Relaxed surfaces of Mo3Sn (Pm-3n)

Miller indices refer to the conventional cell with roughly a = 5.1 Å. A slab's termination, or an adsorbate's site, needn't be the most stable one. Unless it was free, the lattice is the bulk crystal's, which may come from another functional.

A (110) slab (18 Mo and 6 Sn atoms), relaxed in RPBE:
24
Lattice="5.1431 0 0 0 7.2735 0 0 0 25.4903" pbc="T T F"
Sn 2.572 7.266 7.189
Mo 2.572 4.532 8.326
Mo 0 6.564 8.273
Mo 1.336 1.771 9.205
Mo 3.807 1.771 9.205
Mo 0 4.536 9.739
Mo 2.572 6.299 9.947
Sn 2.572 3.652 10.968
Sn 0 7.228 10.969
Mo 2.572 0.937 11.841
Mo 0 2.726 11.804
Mo 1.286 5.453 12.745
Mo 3.857 5.453 12.745
Mo 0 0.937 13.649
Mo 2.572 2.726 13.686
Sn 0 3.652 14.523
Sn 2.572 7.228 14.521
Mo 0 6.299 15.543
Mo 2.572 4.536 15.751
Mo 1.235 1.771 16.285
Mo 3.908 1.771 16.285
Mo 0 4.532 17.165
Mo 2.572 6.564 17.217
Sn 0 7.266 18.301

A (110) slab with N added as an adsorbate (36 Mo, 1 N and 12 Sn atoms), relaxed in RPBE with the first 26 atoms held:
49
Lattice="5.1431 7.2735 0 -5.1431 7.2735 0 0 0 25.4903" pbc="T T F"
Sn -2.572 7.266 5.939
Sn 2.572 7.266 5.939
Mo 0 6.564 7.023
Mo 0 13.837 7.023
Mo -2.572 4.532 7.076
Mo 2.572 4.532 7.076
Mo -3.807 9.045 7.955
Mo -1.336 9.045 7.955
Mo 1.336 9.045 7.955
Mo 3.807 9.045 7.955
Mo 0 4.536 8.489
Mo 0 11.809 8.489
Mo -2.572 6.299 8.697
Mo 2.572 6.299 8.697
Sn -2.572 3.652 9.718
Sn 2.572 3.652 9.718
Sn 0 7.228 9.719
Sn 0 14.502 9.719
Mo 0 2.726 10.554
Mo -2.572 8.21 10.591
Mo 2.572 8.21 10.591
Mo 0 10 10.554
Mo -1.286 5.453 11.495
Mo 1.286 5.453 11.495
Mo -1.286 12.727 11.495
Mo 1.286 12.727 11.495
Mo 0.011 0.959 12.404
Mo -0.011 8.232 12.404
Mo -2.572 9.975 12.403
Mo 2.572 10.029 12.432
Sn -0.017 3.688 13.301
Sn -2.572 7.202 13.254
Sn 2.572 7.278 13.296
Sn 0.017 10.961 13.301
Mo 2.572 4.571 14.259
Mo 0.022 6.317 14.351
Mo -0.022 13.59 14.351
Mo -2.572 4.562 14.471
Mo -1.251 1.853 15.037
Mo -3.883 9.037 14.978
Mo -1.26 9.037 14.978
Mo 1.251 9.126 15.037
Mo -2.572 6.636 15.942
Mo 0.46 4.605 15.984
Mo -0.46 11.879 15.984
Mo 2.572 6.778 16.11
N 2.572 4.794 16.261
Sn 0.042 0.122 17.073
Sn -0.042 7.396 17.073

A (110) slab with N added as an adsorbate (36 Mo, 1 N and 12 Sn atoms), relaxed in RPBE with the first 26 atoms held:
49
Lattice="5.1431 7.2735 0 -5.1431 7.2735 0 0 0 25.4903" pbc="T T F"
Sn -2.572 7.266 5.939
Sn 2.572 7.266 5.939
Mo 0 6.564 7.023
Mo 0 13.837 7.023
Mo -2.572 4.532 7.076
Mo 2.572 4.532 7.076
Mo -3.807 9.045 7.955
Mo -1.336 9.045 7.955
Mo 1.336 9.045 7.955
Mo 3.807 9.045 7.955
Mo 0 4.536 8.489
Mo 0 11.809 8.489
Mo -2.572 6.299 8.697
Mo 2.572 6.299 8.697
Sn -2.572 3.652 9.718
Sn 2.572 3.652 9.718
Sn 0 7.228 9.719
Sn 0 14.502 9.719
Mo 0 2.726 10.554
Mo -2.572 8.21 10.591
Mo 2.572 8.21 10.591
Mo 0 10 10.554
Mo -1.286 5.453 11.495
Mo 1.286 5.453 11.495
Mo -1.286 12.727 11.495
Mo 1.286 12.727 11.495
Mo 0.008 0.947 12.396
Mo -0.008 8.22 12.396
Mo -2.572 9.998 12.422
Mo 2.572 9.982 12.428
Sn 0.007 3.662 13.282
Sn -2.572 7.248 13.294
Sn 2.572 7.219 13.255
Sn -0.007 10.935 13.282
Mo 0.013 6.31 14.305
Mo -0.013 13.583 14.305
Mo -2.572 4.56 14.467
Mo 2.572 4.529 14.553
Mo 1.274 9.053 15.027
Mo 3.869 9.053 15.027
Mo 1.209 1.792 15.061
Mo -1.209 9.066 15.061
N -2.572 10.365 15.846
Mo -0.338 4.588 15.946
Mo 0.338 11.861 15.946
Mo -2.572 6.499 16.01
Mo 2.572 6.765 15.97
Sn -0.001 0.04 17.073
Sn 0.001 7.314 17.073

A (110) slab with N added as an adsorbate (36 Mo, 1 N and 12 Sn atoms), relaxed in RPBE with the first 26 atoms held:
49
Lattice="5.1431 7.2735 0 -5.1431 7.2735 0 0 0 25.4903" pbc="T T F"
Sn -2.572 7.266 5.939
Sn 2.572 7.266 5.939
Mo 0 6.564 7.023
Mo 0 13.837 7.023
Mo -2.572 4.532 7.076
Mo 2.572 4.532 7.076
Mo -3.807 9.045 7.955
Mo -1.336 9.045 7.955
Mo 1.336 9.045 7.955
Mo 3.807 9.045 7.955
Mo 0 4.536 8.489
Mo 0 11.809 8.489
Mo -2.572 6.299 8.697
Mo 2.572 6.299 8.697
Sn -2.572 3.652 9.718
Sn 2.572 3.652 9.718
Sn 0 7.228 9.719
Sn 0 14.502 9.719
Mo 0 2.726 10.554
Mo -2.572 8.21 10.591
Mo 2.572 8.21 10.591
Mo 0 10 10.554
Mo -1.286 5.453 11.495
Mo 1.286 5.453 11.495
Mo -1.286 12.727 11.495
Mo 1.286 12.727 11.495
Mo 0.034 0.939 12.421
Mo 0.004 8.206 12.399
Mo -2.575 10.007 12.424
Mo 2.588 9.995 12.433
Sn 2.577 7.242 13.247
Sn 0.009 3.656 13.272
Sn -2.569 7.235 13.284
Sn 0.031 10.924 13.262
Mo 0.012 6.287 14.307
Mo -0.012 13.56 14.318
Mo -2.549 4.558 14.522
Mo 2.524 4.592 14.483
Mo -1.188 1.747 15.041
Mo 1.264 1.834 15.083
Mo -1.17 9.01 15.061
Mo 1.314 9.077 15.055
Mo -0.35 4.497 15.928
N -2.061 10.597 15.896
Mo -0.226 11.702 15.947
Mo -2.554 6.588 15.977
Mo 2.59 6.75 15.961
Sn -5.1 7.218 17.079
Sn 0.02 7.243 17.08

A (110) slab with O added as an adsorbate (36 Mo, 1 O and 12 Sn atoms), relaxed in RPBE with the first 26 atoms held:
49
Lattice="5.1431 7.2735 0 -5.1431 7.2735 0 0 0 25.4903" pbc="T T F"
Sn -2.572 7.266 5.939
Sn 2.572 7.266 5.939
Mo 0 6.564 7.023
Mo 0 13.837 7.023
Mo -2.572 4.532 7.076
Mo 2.572 4.532 7.076
Mo -3.807 9.045 7.955
Mo -1.336 9.045 7.955
Mo 1.336 9.045 7.955
Mo 3.807 9.045 7.955
Mo 0 4.536 8.489
Mo 0 11.809 8.489
Mo -2.572 6.299 8.697
Mo 2.572 6.299 8.697
Sn -2.572 3.652 9.718
Sn 2.572 3.652 9.718
Sn 0 7.228 9.719
Sn 0 14.502 9.719
Mo 0 2.726 10.554
Mo -2.572 8.21 10.591
Mo 2.572 8.21 10.591
Mo 0 10 10.554
Mo -1.286 5.453 11.495
Mo 1.286 5.453 11.495
Mo -1.286 12.727 11.495
Mo 1.286 12.727 11.495
Mo 0.017 0.938 12.399
Mo 0.01 8.214 12.431
Mo -2.533 9.993 12.465
Mo 2.589 9.992 12.458
Sn -2.559 7.23 13.248
Sn 2.567 7.229 13.25
Sn 0.047 3.667 13.25
Sn 0.046 10.934 13.301
Mo -0.011 13.639 14.269
Mo -0.006 6.334 14.351
Mo -2.473 4.603 14.498
Mo 2.61 4.571 14.508
Mo -1.222 1.773 15.031
Mo 1.222 1.777 15.017
Mo -1.273 8.999 15.133
Mo 1.278 9.025 15.128
Mo -0.336 4.386 15.881
Mo -0.409 11.782 15.939
Mo -2.561 6.725 15.962
Mo 2.552 6.736 15.957
O 0.046 9.925 16.5
Sn -0.017 14.507 17.073
Sn -0.011 6.964 17.21

A (110) slab with O added as an adsorbate (36 Mo, 1 O and 12 Sn atoms), relaxed in RPBE with the first 26 atoms held:
49
Lattice="5.1431 7.2735 0 -5.1431 7.2735 0 0 0 25.4903" pbc="T T F"
Sn -2.572 7.266 5.939
Sn 2.572 7.266 5.939
Mo 0 6.564 7.023
Mo 0 13.837 7.023
Mo -2.572 4.532 7.076
Mo 2.572 4.532 7.076
Mo -3.807 9.045 7.955
Mo -1.336 9.045 7.955
Mo 1.336 9.045 7.955
Mo 3.807 9.045 7.955
Mo 0 4.536 8.489
Mo 0 11.809 8.489
Mo -2.572 6.299 8.697
Mo 2.572 6.299 8.697
Sn -2.572 3.652 9.718
Sn 2.572 3.652 9.718
Sn 0 7.228 9.719
Sn 0 14.502 9.719
Mo 0 2.726 10.554
Mo -2.572 8.21 10.591
Mo 2.572 8.21 10.591
Mo 0 10 10.554
Mo -1.286 5.453 11.495
Mo 1.286 5.453 11.495
Mo -1.286 12.727 11.495
Mo 1.286 12.727 11.495
Mo 0.004 0.94 12.396
Mo -0.004 8.214 12.396
Mo -2.572 10.014 12.435
Mo 2.572 9.98 12.431
Sn 0.009 3.662 13.28
Sn 2.572 7.216 13.26
Sn -2.572 7.253 13.285
Sn -0.009 10.936 13.28
Mo 0.005 6.312 14.304
Mo -0.005 13.586 14.304
Mo -2.572 4.563 14.434
Mo 2.572 4.503 14.583
Mo -1.25 1.772 15.039
Mo 1.181 1.766 15.041
Mo -1.181 9.039 15.041
Mo 1.25 9.046 15.039
Mo -0.351 4.57 15.942
Mo 0.351 11.844 15.942
Mo -2.572 6.478 16.002
Mo 2.572 6.703 15.955
O -2.572 10.275 15.971
Sn -0.002 0.007 17.074
Sn 0.002 7.28 17.074

A (110) slab with O added as an adsorbate (36 Mo, 1 O and 12 Sn atoms), relaxed in RPBE with the first 26 atoms held:
49
Lattice="5.1431 7.2735 0 -5.1431 7.2735 0 0 0 25.4903" pbc="T T F"
Sn -2.572 7.266 5.939
Sn 2.572 7.266 5.939
Mo 0 6.564 7.023
Mo 0 13.837 7.023
Mo -2.572 4.532 7.076
Mo 2.572 4.532 7.076
Mo -3.807 9.045 7.955
Mo -1.336 9.045 7.955
Mo 1.336 9.045 7.955
Mo 3.807 9.045 7.955
Mo 0 4.536 8.489
Mo 0 11.809 8.489
Mo -2.572 6.299 8.697
Mo 2.572 6.299 8.697
Sn -2.572 3.652 9.718
Sn 2.572 3.652 9.718
Sn 0 7.228 9.719
Sn 0 14.502 9.719
Mo 0 2.726 10.554
Mo -2.572 8.21 10.591
Mo 2.572 8.21 10.591
Mo 0 10 10.554
Mo -1.286 5.453 11.495
Mo 1.286 5.453 11.495
Mo -1.286 12.727 11.495
Mo 1.286 12.727 11.495
Mo 0 0.904 12.439
Mo 0 8.225 12.406
Mo -2.569 10 12.443
Mo 2.569 10 12.443
Sn 0 3.645 13.258
Sn -2.568 7.222 13.267
Sn 2.568 7.222 13.267
Sn 0 10.967 13.289
Mo 0 6.288 14.278
Mo 0 13.594 14.334
Mo -2.554 4.543 14.474
Mo 2.554 4.543 14.474
Mo -1.261 1.791 15.004
Mo 1.261 1.791 15.004
Mo -1.261 9.079 15.015
Mo 1.261 9.079 15.015
Mo 0 4.538 15.901
Mo -2.612 6.623 15.96
Mo 2.612 6.623 15.96
Mo 0 11.543 16.124
Sn 0 7.299 17.012
Sn 0 0.121 17.069
O 0 11.497 17.836

A (110) slab (36 Mo and 12 Sn atoms), relaxed in RPBE with the first 26 atoms held:
48
Lattice="5.1431 7.2735 0 -5.1431 7.2735 0 0 0 25.4903" pbc="T T F"
Sn -2.572 7.266 5.939
Sn 2.572 7.266 5.939
Mo 0 6.564 7.023
Mo 0 13.837 7.023
Mo -2.572 4.532 7.076
Mo 2.572 4.532 7.076
Mo -3.807 9.045 7.955
Mo -1.336 9.045 7.955
Mo 1.336 9.045 7.955
Mo 3.807 9.045 7.955
Mo 0 4.536 8.489
Mo 0 11.809 8.489
Mo -2.572 6.299 8.697
Mo 2.572 6.299 8.697
Sn -2.572 3.652 9.718
Sn 2.572 3.652 9.718
Sn 0 7.228 9.719
Sn 0 14.502 9.719
Mo 0 2.726 10.554
Mo -2.572 8.21 10.591
Mo 2.572 8.21 10.591
Mo 0 10 10.554
Mo -1.286 5.453 11.495
Mo 1.286 5.453 11.495
Mo -1.286 12.727 11.495
Mo 1.286 12.727 11.495
Mo 0 0.937 12.402
Mo 0.001 8.21 12.4
Mo -2.563 10.002 12.44
Mo 2.58 10.003 12.441
Sn 0.015 3.652 13.275
Sn -2.574 7.231 13.27
Sn 2.57 7.231 13.27
Sn 0.013 10.925 13.275
Mo -0.005 6.299 14.3
Mo -0.004 13.571 14.301
Mo -2.554 4.544 14.505
Mo 2.588 4.544 14.508
Mo -1.23 1.771 15.036
Mo 1.233 1.772 15.038
Mo -1.229 9.044 15.034
Mo 1.234 9.047 15.037
Mo -0.051 4.529 15.917
Mo -0.056 11.801 15.917
Mo -2.569 6.58 15.97
Mo 2.574 6.577 15.97
Sn 0.001 7.264 17.057
Sn 0 14.54 17.057
